Relaxed surfaces of S4Cu3Fe (P3m1)

Miller indices refer to the conventional cell with roughly a = 3.8 Å, c = 11.2 Å. A slab's termination, or an adsorbate's site, needn't be the most stable one. Unless it was free, the lattice is the bulk crystal's, which may come from another functional.

A (01-11) slab (36 Cu, 12 Fe and 48 S atoms), relaxed in RPBE with the first 32 atoms held:
96
Lattice="7.683 0 0 0 23.6103 0 0 0 22.0652" pbc="T T F"
Fe 3.825 9.301 10.264
Fe 7.666 9.301 10.264
Fe 1.937 21.106 10.264
Fe 5.779 21.106 10.264
Cu 0.004 0.833 10.417
Cu 3.846 0.833 10.417
Cu 1.917 12.639 10.417
Cu 5.758 12.639 10.417
S 1.921 3.835 10.693
S 5.762 3.835 10.693
S 0 15.64 10.693
S 3.841 15.64 10.693
S 3.832 7.058 10.911
S 7.674 7.058 10.911
S 1.93 18.863 10.911
S 5.771 18.863 10.911
S 1.888 10.353 11.08
S 5.73 10.353 11.08
S 0.032 22.158 11.08
S 3.874 22.158 11.08
S 1.923 1.779 11.297
S 5.765 1.779 11.297
S 3.839 13.584 11.297
S 7.68 13.584 11.297
Cu 3.84 4.788 11.57
Cu 7.681 4.788 11.57
Cu 1.922 16.593 11.57
Cu 5.764 16.593 11.57
Cu 1.904 7.975 11.802
Cu 5.745 7.975 11.802
Cu 0.017 19.78 11.802
Cu 3.859 19.78 11.802
S 3.836 3.074 7.52
S 7.678 3.074 7.52
S 2.057 6.266 7.519
S 5.898 6.266 7.519
S 1.926 14.879 7.52
S 5.767 14.879 7.52
S 3.706 18.071 7.519
S 7.547 18.071 7.519
Cu 0.021 11.751 7.867
Cu 3.862 11.751 7.867
Cu 1.9 23.556 7.867
Cu 5.741 23.556 7.867
S 0.159 9.532 7.951
S 4.001 9.532 7.951
S 1.761 21.337 7.951
S 5.603 21.337 7.951
S 3.819 1.04 8.111
S 7.661 1.04 8.111
S 1.943 12.845 8.111
S 5.784 12.845 8.111
Cu 1.917 4.049 8.34
Cu 5.759 4.049 8.34
Cu 0.004 15.854 8.34
Cu 3.845 15.854 8.34
Fe 2.072 8.353 8.478
Fe 5.914 8.353 8.478
Fe 3.69 20.159 8.478
Fe 7.532 20.159 8.478
Cu 0.153 6.354 8.722
Cu 3.995 6.354 8.722
Cu 1.767 18.159 8.722
Cu 5.609 18.159 8.722
Fe 1.911 10.329 13.413
Fe 5.752 10.329 13.413
Fe 0.01 22.134 13.413
Fe 3.851 22.134 13.413
Cu 1.92 1.795 13.648
Cu 5.762 1.795 13.648
Cu 0.001 13.6 13.648
Cu 3.842 13.6 13.648
S 3.84 4.669 13.87
S 7.682 4.669 13.87
S 1.922 16.474 13.87
S 5.763 16.474 13.87
Cu 1.92 5.749 14.15
Cu 5.762 5.749 14.15
S 1.91 7.981 14.233
S 5.752 7.981 14.233
S 3.824 11.281 14.158
S 7.666 11.281 14.158
Cu 0.001 17.554 14.15
Cu 3.842 17.554 14.15
S 0.01 19.787 14.233
S 3.852 19.787 14.233
S 1.938 23.087 14.158
S 5.779 23.087 14.158
S 0 2.652 14.525
S 3.842 2.652 14.525
S 1.921 14.457 14.525
S 5.762 14.457 14.525
Cu 3.832 9.031 14.561
Cu 7.673 9.031 14.561
Cu 1.931 20.836 14.561
Cu 5.772 20.836 14.561

A (01-11) slab with O added as an adsorbate (36 Cu, 12 Fe, 1 O and 48 S atoms), relaxed in RPBE with the first 48 atoms held:
97
Lattice="7.683 0 0 0 23.6103 0 0 0 22.0652" pbc="T T F"
S 0 2.652 6.29
S 3.842 2.652 6.29
Cu 3.832 9.031 6.254
Cu 7.673 9.031 6.254
S 1.921 14.457 6.29
S 5.762 14.457 6.29
Cu 1.931 20.836 6.254
Cu 5.772 20.836 6.254
S 1.91 7.981 6.582
S 5.752 7.981 6.582
S 0.01 19.787 6.582
S 3.852 19.787 6.582
Cu 1.92 5.749 6.665
Cu 5.762 5.749 6.665
S 3.824 11.281 6.657
S 7.666 11.281 6.657
Cu 0.001 17.554 6.665
Cu 3.842 17.554 6.665
S 1.938 23.087 6.657
S 5.779 23.087 6.657
S 3.84 4.669 6.945
S 7.682 4.669 6.945
S 1.922 16.474 6.945
S 5.763 16.474 6.945
Cu 1.92 1.795 7.167
Cu 5.762 1.795 7.167
Cu 0.001 13.6 7.167
Cu 3.842 13.6 7.167
Fe 1.911 10.329 7.402
Fe 5.752 10.329 7.402
Fe 0.01 22.134 7.402
Fe 3.851 22.134 7.402
Cu 1.904 7.975 9.014
Cu 5.745 7.975 9.014
Cu 0.017 19.78 9.014
Cu 3.859 19.78 9.014
Cu 3.84 4.788 9.245
Cu 7.681 4.788 9.245
Cu 1.922 16.593 9.245
Cu 5.764 16.593 9.245
S 1.923 1.779 9.519
S 5.765 1.779 9.519
S 3.839 13.584 9.519
S 7.68 13.584 9.519
S 1.888 10.353 9.735
S 5.73 10.353 9.735
S 0.032 22.158 9.735
S 3.874 22.158 9.735
S 3.825 7.035 9.848
S 7.667 7.034 9.848
S 1.937 18.846 9.839
S 5.778 18.843 9.832
S 1.918 3.819 10.132
S 5.759 3.819 10.132
S 0.002 15.624 10.141
S 3.845 15.625 10.14
Cu 0.001 0.863 10.407
Cu 3.843 0.863 10.407
Cu 1.919 12.679 10.398
Cu 5.759 12.661 10.457
Fe 3.76 9.219 10.63
Fe 7.598 9.219 10.63
Fe 2.009 21.023 10.644
Fe 5.846 21.023 10.641
Cu 0.135 6.476 12.071
Cu 3.978 6.476 12.07
Cu 1.79 18.305 12.066
Cu 5.611 18.346 12.057
Cu 1.906 4.082 12.476
Cu 5.747 4.084 12.474
Fe 2.065 8.425 12.493
Fe 5.905 8.424 12.492
Cu 0.118 15.929 12.463
Cu 3.728 15.943 12.453
Fe 3.68 20.263 12.509
Fe 7.536 20.255 12.489
S 3.818 1.101 12.708
S 7.656 1.103 12.709
S 1.944 12.866 12.708
S 5.788 12.9 12.75
S 0.147 9.598 12.933
S 3.99 9.6 12.932
S 1.762 21.438 12.946
S 5.609 21.427 12.942
Cu 1.897 0.04 13.002
Cu 5.74 0.031 13.002
Cu 0.013 11.815 12.997
Cu 3.873 11.818 12.992
S 3.829 3.128 13.31
S 7.669 3.129 13.311
S 2.038 6.291 13.284
S 5.879 6.291 13.286
S 3.728 18.117 13.285
S 7.554 18.109 13.258
S 1.928 14.872 13.376
S 5.764 15.045 13.368
O 5.756 15.124 14.862

A (01-11) slab with O added as an adsorbate (36 Cu, 12 Fe, 1 O and 48 S atoms, net moment 0.1 μB), relaxed in RPBE with the first 52 atoms held:
97
Lattice="7.683 0 0 0 23.6103 0 0 0 22.0652" pbc="T T F"
S 3.836 3.074 6.27
S 7.678 3.074 6.27
S 2.057 6.266 6.269
S 5.898 6.266 6.269
S 1.926 14.879 6.27
S 5.767 14.879 6.27
S 3.706 18.071 6.269
S 7.547 18.071 6.269
Cu 0.021 11.751 6.617
Cu 3.862 11.751 6.617
Cu 1.9 23.556 6.617
Cu 5.741 23.556 6.617
S 0.159 9.532 6.701
S 4.001 9.532 6.701
S 1.761 21.337 6.701
S 5.603 21.337 6.701
S 3.819 1.04 6.861
S 7.661 1.04 6.861
S 1.943 12.845 6.861
S 5.784 12.845 6.861
Cu 1.917 4.049 7.09
Cu 5.759 4.049 7.09
Cu 0.004 15.854 7.09
Cu 3.845 15.854 7.09
Fe 2.072 8.353 7.228
Fe 5.914 8.353 7.228
Fe 3.69 20.159 7.228
Fe 7.532 20.159 7.228
Cu 0.153 6.354 7.472
Cu 3.995 6.354 7.472
Cu 1.767 18.159 7.472
Cu 5.609 18.159 7.472
Fe 3.825 9.301 9.014
Fe 7.666 9.301 9.014
Fe 1.937 21.106 9.014
Fe 5.779 21.106 9.014
Cu 0.004 0.833 9.167
Cu 3.846 0.833 9.167
Cu 1.917 12.639 9.167
Cu 5.758 12.639 9.167
S 1.921 3.835 9.443
S 5.762 3.835 9.443
S 0 15.64 9.443
S 3.841 15.64 9.443
S 3.832 7.058 9.661
S 7.674 7.058 9.661
S 1.93 18.863 9.661
S 5.771 18.863 9.661
S 1.888 10.353 9.83
S 5.73 10.353 9.83
S 0.032 22.158 9.83
S 3.874 22.158 9.83
S 1.925 1.801 10.079
S 5.765 1.801 10.079
S 3.838 13.608 10.079
S 7.68 13.608 10.079
Cu 3.841 4.758 10.279
Cu 1.921 16.571 10.289
Cu 5.762 16.572 10.289
Cu 7.682 4.76 10.369
Cu 1.915 7.953 10.655
Cu 5.759 7.953 10.656
Cu 0.005 19.749 10.667
Cu 3.846 19.747 10.667
Fe 1.912 10.349 12.162
Fe 5.752 10.348 12.162
Fe 0.01 22.141 12.158
Fe 3.851 22.14 12.16
Cu 2.021 1.786 12.403
Cu 5.666 1.786 12.404
Cu 0 13.631 12.429
Cu 3.841 13.629 12.429
S 3.843 4.721 12.592
S 1.922 16.495 12.597
S 5.763 16.495 12.597
S 0.001 4.679 12.671
Cu 1.914 5.783 12.889
Cu 5.772 5.783 12.888
S 3.825 11.308 12.896
S 7.666 11.311 12.892
Cu 0 17.579 12.879
Cu 3.842 17.579 12.881
S 1.937 23.1 12.903
S 5.779 23.101 12.902
S 1.908 8.015 13.04
S 5.754 8.015 13.04
S 0.01 19.805 13.052
S 3.852 19.805 13.052
S 0.003 2.552 13.326
Cu 3.831 9.067 13.338
Cu 7.673 9.074 13.341
S 1.92 14.496 13.297
S 5.761 14.495 13.298
Cu 1.931 20.862 13.344
Cu 5.772 20.862 13.343
S 3.844 2.743 13.355
O 0.001 2.462 14.823

A (01-11) slab (36 Cu, 12 Fe and 48 S atoms), relaxed in RPBE with the first 48 atoms held:
96
Lattice="7.683 0 0 0 23.6103 0 0 0 22.0652" pbc="T T F"
S 0 2.652 6.29
S 3.842 2.652 6.29
Cu 3.832 9.031 6.254
Cu 7.673 9.031 6.254
S 1.921 14.457 6.29
S 5.762 14.457 6.29
Cu 1.931 20.836 6.254
Cu 5.772 20.836 6.254
S 1.91 7.981 6.582
S 5.752 7.981 6.582
S 0.01 19.787 6.582
S 3.852 19.787 6.582
Cu 1.92 5.749 6.665
Cu 5.762 5.749 6.665
S 3.824 11.281 6.657
S 7.666 11.281 6.657
Cu 0.001 17.554 6.665
Cu 3.842 17.554 6.665
S 1.938 23.087 6.657
S 5.779 23.087 6.657
S 3.84 4.669 6.945
S 7.682 4.669 6.945
S 1.922 16.474 6.945
S 5.763 16.474 6.945
Cu 1.92 1.795 7.167
Cu 5.762 1.795 7.167
Cu 0.001 13.6 7.167
Cu 3.842 13.6 7.167
Fe 1.911 10.329 7.402
Fe 5.752 10.329 7.402
Fe 0.01 22.134 7.402
Fe 3.851 22.134 7.402
Cu 1.904 7.975 9.014
Cu 5.745 7.975 9.014
Cu 0.017 19.78 9.014
Cu 3.859 19.78 9.014
Cu 3.84 4.788 9.245
Cu 7.681 4.788 9.245
Cu 1.922 16.593 9.245
Cu 5.764 16.593 9.245
S 1.923 1.779 9.519
S 5.765 1.779 9.519
S 3.839 13.584 9.519
S 7.68 13.584 9.519
S 1.888 10.353 9.735
S 5.73 10.353 9.735
S 0.032 22.158 9.735
S 3.874 22.158 9.735
S 3.825 7.038 9.848
S 7.666 7.038 9.848
S 1.937 18.843 9.849
S 5.778 18.843 9.846
S 1.918 3.82 10.133
S 5.76 3.82 10.133
S 0.003 15.625 10.134
S 3.844 15.625 10.134
Cu 0.001 0.864 10.408
Cu 3.843 0.864 10.408
Cu 1.919 12.672 10.41
Cu 5.761 12.67 10.41
Fe 3.755 9.222 10.639
Fe 7.598 9.223 10.638
Fe 2.006 21.026 10.64
Fe 5.846 21.025 10.642
Cu 0.138 6.484 12.07
Cu 3.979 6.482 12.069
Cu 1.783 18.291 12.072
Cu 5.622 18.294 12.067
Cu 1.909 4.085 12.478
Cu 5.75 4.085 12.478
Fe 2.067 8.434 12.489
Fe 5.909 8.434 12.488
Cu 0.015 15.887 12.478
Cu 3.854 15.888 12.477
Fe 3.69 20.246 12.51
Fe 7.533 20.243 12.5
S 3.82 1.102 12.71
S 7.661 1.102 12.71
S 1.945 12.905 12.712
S 5.786 12.908 12.712
S 0.149 9.613 12.938
S 3.991 9.614 12.939
S 1.767 21.427 12.942
S 5.611 21.426 12.944
Cu 1.901 0.03 12.992
Cu 5.743 0.03 12.993
Cu 0.021 11.829 12.988
Cu 3.865 11.829 12.988
S 3.83 3.129 13.313
S 7.672 3.13 13.313
S 2.039 6.298 13.283
S 5.88 6.298 13.283
S 1.933 14.933 13.316
S 5.775 14.934 13.315
S 3.724 18.103 13.282
S 7.563 18.103 13.279

A (01-11) slab with OH added as an adsorbate (36 Cu, 12 Fe, 1 H, 1 O and 48 S atoms), relaxed in RPBE with the first 52 atoms held:
98
Lattice="7.683 0 0 0 23.6103 0 0 0 22.0652" pbc="T T F"
S 3.836 3.074 6.27
S 7.678 3.074 6.27
S 2.057 6.266 6.269
S 5.898 6.266 6.269
S 1.926 14.879 6.27
S 5.767 14.879 6.27
S 3.706 18.071 6.269
S 7.547 18.071 6.269
Cu 0.021 11.751 6.617
Cu 3.862 11.751 6.617
Cu 1.9 23.556 6.617
Cu 5.741 23.556 6.617
S 0.159 9.532 6.701
S 4.001 9.532 6.701
S 1.761 21.337 6.701
S 5.603 21.337 6.701
S 3.819 1.04 6.861
S 7.661 1.04 6.861
S 1.943 12.845 6.861
S 5.784 12.845 6.861
Cu 1.917 4.049 7.09
Cu 5.759 4.049 7.09
Cu 0.004 15.854 7.09
Cu 3.845 15.854 7.09
Fe 2.072 8.353 7.228
Fe 5.914 8.353 7.228
Fe 3.69 20.159 7.228
Fe 7.532 20.159 7.228
Cu 0.153 6.354 7.472
Cu 3.995 6.354 7.472
Cu 1.767 18.159 7.472
Cu 5.609 18.159 7.472
Fe 3.825 9.301 9.014
Fe 7.666 9.301 9.014
Fe 1.937 21.106 9.014
Fe 5.779 21.106 9.014
Cu 0.004 0.833 9.167
Cu 3.846 0.833 9.167
Cu 1.917 12.639 9.167
Cu 5.758 12.639 9.167
S 1.921 3.835 9.443
S 5.762 3.835 9.443
S 0 15.64 9.443
S 3.841 15.64 9.443
S 3.832 7.058 9.661
S 7.674 7.058 9.661
S 1.93 18.863 9.661
S 5.771 18.863 9.661
S 1.888 10.353 9.83
S 5.73 10.353 9.83
S 0.032 22.158 9.83
S 3.874 22.158 9.83
S 1.924 1.803 10.078
S 5.765 1.8 10.078
S 3.836 13.608 10.076
S 7.676 13.603 10.063
Cu 0 4.763 10.292
Cu 3.842 4.763 10.291
Cu 1.923 16.565 10.285
Cu 5.75 16.579 10.335
Cu 0.017 19.757 10.627
Cu 3.844 19.801 10.554
Cu 1.917 7.945 10.666
Cu 5.758 7.943 10.666
Fe 1.908 10.345 12.162
Fe 5.75 10.34 12.16
Fe 0.072 22.108 12.207
Fe 3.799 22.109 12.214
Cu 1.922 1.732 12.432
Cu 5.765 1.789 12.432
Cu 3.846 13.621 12.429
Cu 7.622 13.616 12.393
S 0 4.67 12.598
S 3.841 4.671 12.597
S 1.96 16.45 12.582
S 5.705 16.566 12.663
S 5.787 23.059 12.844
Cu 1.921 5.759 12.884
Cu 5.763 5.761 12.884
S 3.824 11.3 12.906
S 7.66 11.301 12.907
Cu 0.032 17.584 12.924
S 3.777 19.906 12.864
S 1.935 23.092 12.904
S 1.908 7.991 13.048
S 5.749 7.991 13.048
S 0.094 19.876 12.997
S 1.884 14.456 13.229
S 0.009 2.666 13.28
S 3.837 2.666 13.278
Cu 3.828 9.054 13.327
Cu 7.671 9.054 13.326
S 5.746 14.539 13.305
Cu 5.767 20.792 13.3
Cu 3.909 17.441 13.653
Cu 1.83 19.173 14.13
O 2.989 18.136 15.293
H 2.508 17.433 15.759

A (01-11) slab with OH added as an adsorbate (36 Cu, 12 Fe, 1 H, 1 O and 48 S atoms, net moment 0.3 μB), relaxed in RPBE with the first 52 atoms held:
98
Lattice="7.683 0 0 0 23.6103 0 0 0 22.0652" pbc="T T F"
S 3.836 3.074 6.27
S 7.678 3.074 6.27
S 2.057 6.266 6.269
S 5.898 6.266 6.269
S 1.926 14.879 6.27
S 5.767 14.879 6.27
S 3.706 18.071 6.269
S 7.547 18.071 6.269
Cu 0.021 11.751 6.617
Cu 3.862 11.751 6.617
Cu 1.9 23.556 6.617
Cu 5.741 23.556 6.617
S 0.159 9.532 6.701
S 4.001 9.532 6.701
S 1.761 21.337 6.701
S 5.603 21.337 6.701
S 3.819 1.04 6.861
S 7.661 1.04 6.861
S 1.943 12.845 6.861
S 5.784 12.845 6.861
Cu 1.917 4.049 7.09
Cu 5.759 4.049 7.09
Cu 0.004 15.854 7.09
Cu 3.845 15.854 7.09
Fe 2.072 8.353 7.228
Fe 5.914 8.353 7.228
Fe 3.69 20.159 7.228
Fe 7.532 20.159 7.228
Cu 0.153 6.354 7.472
Cu 3.995 6.354 7.472
Cu 1.767 18.159 7.472
Cu 5.609 18.159 7.472
Fe 3.825 9.301 9.014
Fe 7.666 9.301 9.014
Fe 1.937 21.106 9.014
Fe 5.779 21.106 9.014
Cu 0.004 0.833 9.167
Cu 3.846 0.833 9.167
Cu 1.917 12.639 9.167
Cu 5.758 12.639 9.167
S 1.921 3.835 9.443
S 5.762 3.835 9.443
S 0 15.64 9.443
S 3.841 15.64 9.443
S 3.832 7.058 9.661
S 7.674 7.058 9.661
S 1.93 18.863 9.661
S 5.771 18.863 9.661
S 1.888 10.353 9.83
S 5.73 10.353 9.83
S 0.032 22.158 9.83
S 3.874 22.158 9.83
S 1.921 1.797 10.074
S 5.77 1.798 10.075
S 3.838 13.606 10.076
S 7.68 13.608 10.079
Cu 0 4.765 10.288
Cu 3.842 4.767 10.285
Cu 1.919 16.575 10.301
Cu 5.764 16.572 10.305
Cu 3.848 19.803 10.513
Cu 1.916 7.944 10.667
Cu 5.758 7.944 10.667
Cu 0.012 19.878 10.696
Fe 1.91 10.34 12.16
Fe 5.752 10.34 12.16
Fe 3.852 22.243 12.229
Cu 1.92 1.798 12.416
Cu 5.765 1.792 12.418
Cu 0 13.623 12.429
Cu 3.842 13.619 12.423
S 3.841 4.687 12.59
S 7.682 4.68 12.594
S 1.91 16.49 12.617
S 5.775 16.492 12.62
Cu 1.918 5.77 12.879
Cu 5.764 5.77 12.88
S 3.824 11.299 12.898
S 7.665 11.3 12.898
Cu 3.841 17.564 12.891
S 3.856 19.811 12.85
S 1.909 7.998 13.051
S 5.752 7.998 13.05
Cu 0.002 17.542 13.078
S 0.009 19.764 13.109
Cu 1.908 20.851 13.071
Cu 5.799 20.858 13.089
S 1.986 23.146 13.118
S 5.723 23.144 13.114
S 0.001 2.676 13.281
S 3.844 2.688 13.276
Cu 3.831 9.058 13.334
Cu 7.672 9.06 13.336
S 1.924 14.482 13.298
S 5.758 14.483 13.298
Fe 0.02 22.352 13.967
O 7.679 22.408 15.79
H 0.835 22.566 16.254

A (01-11) slab with OH added as an adsorbate (36 Cu, 12 Fe, 1 H, 1 O and 48 S atoms, net moment 0.2 μB), relaxed in RPBE with the first 52 atoms held:
98
Lattice="7.683 0 0 0 23.6103 0 0 0 22.0652" pbc="T T F"
S 3.836 3.074 6.27
S 7.678 3.074 6.27
S 2.057 6.266 6.269
S 5.898 6.266 6.269
S 1.926 14.879 6.27
S 5.767 14.879 6.27
S 3.706 18.071 6.269
S 7.547 18.071 6.269
Cu 0.021 11.751 6.617
Cu 3.862 11.751 6.617
Cu 1.9 23.556 6.617
Cu 5.741 23.556 6.617
S 0.159 9.532 6.701
S 4.001 9.532 6.701
S 1.761 21.337 6.701
S 5.603 21.337 6.701
S 3.819 1.04 6.861
S 7.661 1.04 6.861
S 1.943 12.845 6.861
S 5.784 12.845 6.861
Cu 1.917 4.049 7.09
Cu 5.759 4.049 7.09
Cu 0.004 15.854 7.09
Cu 3.845 15.854 7.09
Fe 2.072 8.353 7.228
Fe 5.914 8.353 7.228
Fe 3.69 20.159 7.228
Fe 7.532 20.159 7.228
Cu 0.153 6.354 7.472
Cu 3.995 6.354 7.472
Cu 1.767 18.159 7.472
Cu 5.609 18.159 7.472
Fe 3.825 9.301 9.014
Fe 7.666 9.301 9.014
Fe 1.937 21.106 9.014
Fe 5.779 21.106 9.014
Cu 0.004 0.833 9.167
Cu 3.846 0.833 9.167
Cu 1.917 12.639 9.167
Cu 5.758 12.639 9.167
S 1.921 3.835 9.443
S 5.762 3.835 9.443
S 0 15.64 9.443
S 3.841 15.64 9.443
S 3.832 7.058 9.661
S 7.674 7.058 9.661
S 1.93 18.863 9.661
S 5.771 18.863 9.661
S 1.888 10.353 9.83
S 5.73 10.353 9.83
S 0.032 22.158 9.83
S 3.874 22.158 9.83
S 1.928 1.793 10.083
S 5.763 1.807 10.07
S 3.838 13.608 10.078
S 7.68 13.607 10.078
Cu 0.001 4.765 10.288
Cu 3.84 4.764 10.292
Cu 1.921 16.571 10.308
Cu 5.761 16.574 10.302
Cu 0 19.81 10.548
Cu 3.856 19.88 10.588
Cu 1.916 7.945 10.666
Cu 5.757 7.943 10.669
Fe 1.911 10.341 12.16
Fe 5.753 10.344 12.16
Fe 7.664 22.14 12.269
Cu 1.925 1.735 12.438
Cu 5.768 1.819 12.422
Cu 0.01 13.628 12.426
Cu 3.841 13.624 12.429
S 0.008 4.685 12.593
S 3.836 4.678 12.598
S 1.94 16.511 12.624
S 5.746 16.483 12.617
S 5.766 23.163 12.736
Cu 1.924 5.775 12.884
Cu 5.762 5.763 12.876
S 3.825 11.301 12.898
S 7.668 11.302 12.899
Cu 7.672 17.552 12.91
S 3.954 19.826 12.936
S 7.669 19.794 12.931
Cu 3.85 17.6 13.036
S 1.911 8.001 13.051
S 5.752 7.993 13.051
Cu 1.961 20.751 13.154
S 1.875 23.075 13.236
S 0.01 2.682 13.278
S 3.84 2.671 13.281
Cu 3.835 9.06 13.332
Cu 7.671 9.059 13.331
S 1.926 14.501 13.301
S 5.765 14.477 13.299
Fe 3.969 22.191 13.659
Cu 5.975 20.646 14.014
O 4.788 21.63 15.363
H 5.276 22.341 15.812

A (01-11) slab (36 Cu, 12 Fe and 48 S atoms), relaxed in RPBE with the first 52 atoms held:
96
Lattice="7.683 0 0 0 23.6103 0 0 0 22.0652" pbc="T T F"
S 3.836 3.074 6.27
S 7.678 3.074 6.27
S 2.057 6.266 6.269
S 5.898 6.266 6.269
S 1.926 14.879 6.27
S 5.767 14.879 6.27
S 3.706 18.071 6.269
S 7.547 18.071 6.269
Cu 0.021 11.751 6.617
Cu 3.862 11.751 6.617
Cu 1.9 23.556 6.617
Cu 5.741 23.556 6.617
S 0.159 9.532 6.701
S 4.001 9.532 6.701
S 1.761 21.337 6.701
S 5.603 21.337 6.701
S 3.819 1.04 6.861
S 7.661 1.04 6.861
S 1.943 12.845 6.861
S 5.784 12.845 6.861
Cu 1.917 4.049 7.09
Cu 5.759 4.049 7.09
Cu 0.004 15.854 7.09
Cu 3.845 15.854 7.09
Fe 2.072 8.353 7.228
Fe 5.914 8.353 7.228
Fe 3.69 20.159 7.228
Fe 7.532 20.159 7.228
Cu 0.153 6.354 7.472
Cu 3.995 6.354 7.472
Cu 1.767 18.159 7.472
Cu 5.609 18.159 7.472
Fe 3.825 9.301 9.014
Fe 7.666 9.301 9.014
Fe 1.937 21.106 9.014
Fe 5.779 21.106 9.014
Cu 0.004 0.833 9.167
Cu 3.846 0.833 9.167
Cu 1.917 12.639 9.167
Cu 5.758 12.639 9.167
S 1.921 3.835 9.443
S 5.762 3.835 9.443
S 0 15.64 9.443
S 3.841 15.64 9.443
S 3.832 7.058 9.661
S 7.674 7.058 9.661
S 1.93 18.863 9.661
S 5.771 18.863 9.661
S 1.888 10.353 9.83
S 5.73 10.353 9.83
S 0.032 22.158 9.83
S 3.874 22.158 9.83
S 1.924 1.802 10.079
S 5.766 1.802 10.079
S 3.838 13.608 10.079
S 7.68 13.608 10.079
Cu 0 4.767 10.288
Cu 3.842 4.767 10.287
Cu 1.921 16.571 10.29
Cu 5.762 16.571 10.29
Cu 1.916 7.945 10.67
Cu 5.758 7.942 10.672
Cu 0.007 19.743 10.675
Cu 3.846 19.748 10.665
Fe 1.909 10.349 12.16
Fe 5.751 10.348 12.16
Fe 0.009 22.161 12.157
Fe 3.85 22.15 12.151
Cu 1.921 1.825 12.429
Cu 5.763 1.827 12.429
Cu 0 13.635 12.429
Cu 3.841 13.634 12.429
S -0.001 4.694 12.596
S 3.841 4.693 12.596
S 1.922 16.501 12.599
S 5.762 16.501 12.598
Cu 1.921 5.781 12.875
Cu 5.762 5.781 12.875
S 3.824 11.309 12.897
S 7.665 11.309 12.897
Cu 0 17.586 12.889
Cu 3.841 17.588 12.88
S 1.94 23.117 12.892
S 5.775 23.117 12.89
S 1.909 8.007 13.054
S 5.751 8.007 13.055
S 0.01 19.815 13.054
S 3.852 19.814 13.054
S 0.001 2.695 13.3
S 3.842 2.694 13.298
Cu 3.83 9.069 13.335
Cu 7.672 9.069 13.335
S 1.92 14.5 13.3
S 5.761 14.5 13.3
Cu 1.931 20.877 13.331
Cu 5.772 20.878 13.329
